Relaxed structures: P-421c Pd4Se(001) on Fm-3m LaMg3(100)

1 cell of Pd4Se(001) on 1 of LaMg3(100), with [100] along [011]; the film is strained by +0.5% and +0.5% in the plane and −0.5% along its normal. The learned potential PET-MAD placed the film on the substrate, for up to three pairs of terminations. DFT then relaxed up to 6 Å on each side of the interface, with the rest of the substrate held and the rest of the film rigid, and the same atoms of each slab alone.

The interface (4 La, 12 Mg, 20 Pd and 5 Se atoms), relaxed in r2SCAN+rVV10:
41
Lattice="5.2818 0 0 0 5.2818 0 0 0 40.96" pbc="T T F"
Mg 5.278 2.636 6.64
Mg 2.643 5.278 6.639
La 2.641 2.641 8.609
Mg 0 5.276 8.582
Mg 2.646 0.002 10.449
Mg 0.004 2.641 10.45
La 0 0 12.267
Mg 2.641 2.641 12.267
Mg 2.641 0 14.134
Mg 0 2.641 14.134
La 2.626 2.68 15.974
Mg 0.006 5.238 15.994
Mg 2.692 0.08 17.956
Mg 5.259 2.398 17.965
Mg 2.611 2.768 19.497
La 0.077 4.928 20.138
Pd 2.783 0.515 20.753
Pd 5.055 2.316 20.934
Pd 2.255 3.195 21.99
Pd 0.936 0.438 22.729
Se 3.886 4.797 23.023
Pd 0.061 2.913 23.727
Pd 2.989 1.544 24.068
Pd 2.45 4.097 24.946
Pd 5.224 0.137 25.201
Se 1.184 2.148 25.859
Pd 3.089 0.871 26.785
Pd 4.452 3.301 26.783
Pd 0.441 0.664 27.858
Pd 1.812 3.498 27.857
Se 3.766 4.722 28.733
Pd 2.547 1.403 29.611
Pd 4.986 2.76 29.607
Pd 5.156 0.108 30.644
Pd 2.382 4.052 30.648
Se 1.121 2.084 31.526
Pd 3.023 0.891 32.519
Pd 4.511 3.278 32.524
Pd 0.385 0.582 33.343
Pd 1.867 3.583 33.348
Se 3.764 4.726 34.364

The strained slab of P-421c Pd4Se(001) alone (20 Pd and 5 Se atoms), relaxed in r2SCAN+rVV10:
25
Lattice="5.2818 0 0 0 5.2818 0 0 0 26.88" pbc="T T F"
Pd 2.889 1.001 6.922
Pd 4.5 3.196 6.92
Pd 0.34 0.729 7.788
Pd 1.766 3.465 7.789
Se 3.693 4.738 8.571
Pd 2.447 1.432 9.577
Pd 4.936 2.761 9.576
Pd 5.078 0.126 10.609
Pd 2.3 4.066 10.61
Se 1.049 2.093 11.497
Pd 3.009 0.881 12.354
Pd 4.372 3.312 12.353
Pd 0.36 0.674 13.428
Pd 1.732 3.509 13.426
Se 3.686 4.733 14.302
Pd 2.467 1.414 15.18
Pd 4.906 2.77 15.176
Pd 5.075 0.118 16.214
Pd 2.301 4.062 16.217
Se 1.041 2.095 17.095
Pd 2.943 0.901 18.088
Pd 4.431 3.288 18.093
Pd 0.304 0.592 18.912
Pd 1.786 3.594 18.917
Se 3.684 4.736 19.934

The interface (4 La, 12 Mg, 20 Pd and 5 Se atoms), relaxed in r2SCAN+rVV10:
41
Lattice="5.2818 0 0 0 5.2818 0 0 0 40.32" pbc="T T F"
Mg 5.278 2.636 6.572
Mg 2.643 5.278 6.571
La 2.641 2.641 8.541
Mg 0 5.276 8.514
Mg 2.646 0.002 10.381
Mg 0.004 2.641 10.382
La 0 0 12.199
Mg 2.641 2.641 12.199
Mg 2.641 0 14.066
Mg 0 2.641 14.066
La 2.64 2.666 15.916
Mg 0.003 5.263 15.931
Mg 2.685 0.031 17.826
Mg 0.006 2.534 17.825
Mg 2.644 2.68 19.552
La 0.06 5.126 19.775
Pd 5.131 2.363 20.723
Pd 2.948 0.485 20.973
Se 1.659 3.803 21.901
Pd 4.955 5.024 22.831
Pd 3.512 2.568 22.869
Pd 0.856 2.367 23.803
Pd 2.33 5.244 23.844
Se 4.252 1.166 24.787
Pd 2.98 3.11 25.611
Pd 0.187 4.471 25.629
Pd 2.826 0.473 26.697
Pd 0.393 1.833 26.692
Se 1.61 3.792 27.57
Pd 3.571 2.582 28.447
Pd 4.935 5.013 28.446
Pd 0.911 2.362 29.477
Pd 2.309 5.221 29.478
Se 4.25 1.152 30.431
Pd 2.989 3.089 31.227
Pd 0.231 4.498 31.222
Pd 2.707 0.369 32.296
Pd 0.509 1.935 32.297
Se 1.613 3.791 33.43
Pd 3.658 2.517 33.802
Pd 4.843 5.06 33.796

The strained slab of P-421c Pd4Se(001) alone (20 Pd and 5 Se atoms), relaxed in r2SCAN+rVV10:
25
Lattice="5.2818 0 0 0 5.2818 0 0 0 25.6" pbc="T T F"
Pd 2.869 0.602 6.545
Pd 0.357 1.787 6.596
Se 1.595 3.855 6.956
Pd 3.472 2.713 8.073
Pd 4.971 4.943 8.066
Pd 2.267 5.218 9.132
Pd 0.903 2.473 9.165
Se 4.226 1.199 9.947
Pd 3.031 3.157 10.892
Pd 0.162 4.549 10.895
Pd 2.808 0.528 11.936
Pd 0.376 1.889 11.931
Se 1.592 3.847 12.808
Pd 3.553 2.637 13.686
Pd 4.917 5.068 13.684
Pd 0.893 2.417 14.716
Pd 2.292 5.277 14.716
Se 4.232 1.208 15.669
Pd 2.971 3.144 16.465
Pd 0.213 4.553 16.46
Pd 2.69 0.424 17.535
Pd 0.491 1.99 17.535
Se 1.595 3.846 18.669
Pd 3.64 2.572 19.041
Pd 4.825 5.115 19.034

The interface (4 La, 12 Mg, 20 Pd and 5 Se atoms), relaxed in r2SCAN+rVV10:
41
Lattice="5.2818 0 0 0 5.2818 0 0 0 40.32" pbc="T T F"
La 0.006 5.279 6.674
Mg 2.638 2.638 6.945
Mg 2.652 0.001 8.602
Mg 5.279 2.638 8.601
Mg 0.004 5.279 10.423
La 2.636 2.643 10.473
Mg 2.641 0 12.28
Mg 0 2.641 12.28
La 0 0 14.147
Mg 2.641 2.641 14.147
Mg 2.652 0.084 16.011
Mg 5.261 2.631 16.002
Mg 0.012 5.22 17.829
La 2.629 2.775 17.897
Mg 2.688 0.11 19.879
Mg 5.19 2.136 19.913
Pd 5.151 4.623 20.524
Pd 2.699 2.887 20.779
Se 1.301 1.045 21.897
Pd 3.355 5.136 22.648
Pd 4.688 2.4 22.654
Pd 2.082 2.501 23.75
Pd 0.664 4.896 23.764
Se 3.974 3.743 24.669
Pd 2.757 0.41 25.489
Pd 5.21 1.773 25.477
Pd 2.558 3.055 26.575
Pd 0.126 4.415 26.57
Se 1.343 1.092 27.447
Pd 4.667 2.313 28.323
Pd 3.304 5.164 28.325
Pd 2.042 2.522 29.355
Pd 0.643 4.944 29.355
Se 3.983 3.734 30.308
Pd 2.722 0.389 31.104
Pd 5.245 1.798 31.099
Pd 2.44 2.95 32.174
Pd 0.241 4.517 32.174
Se 1.345 1.091 33.308
Pd 4.576 2.36 33.673
Pd 3.391 5.099 33.68
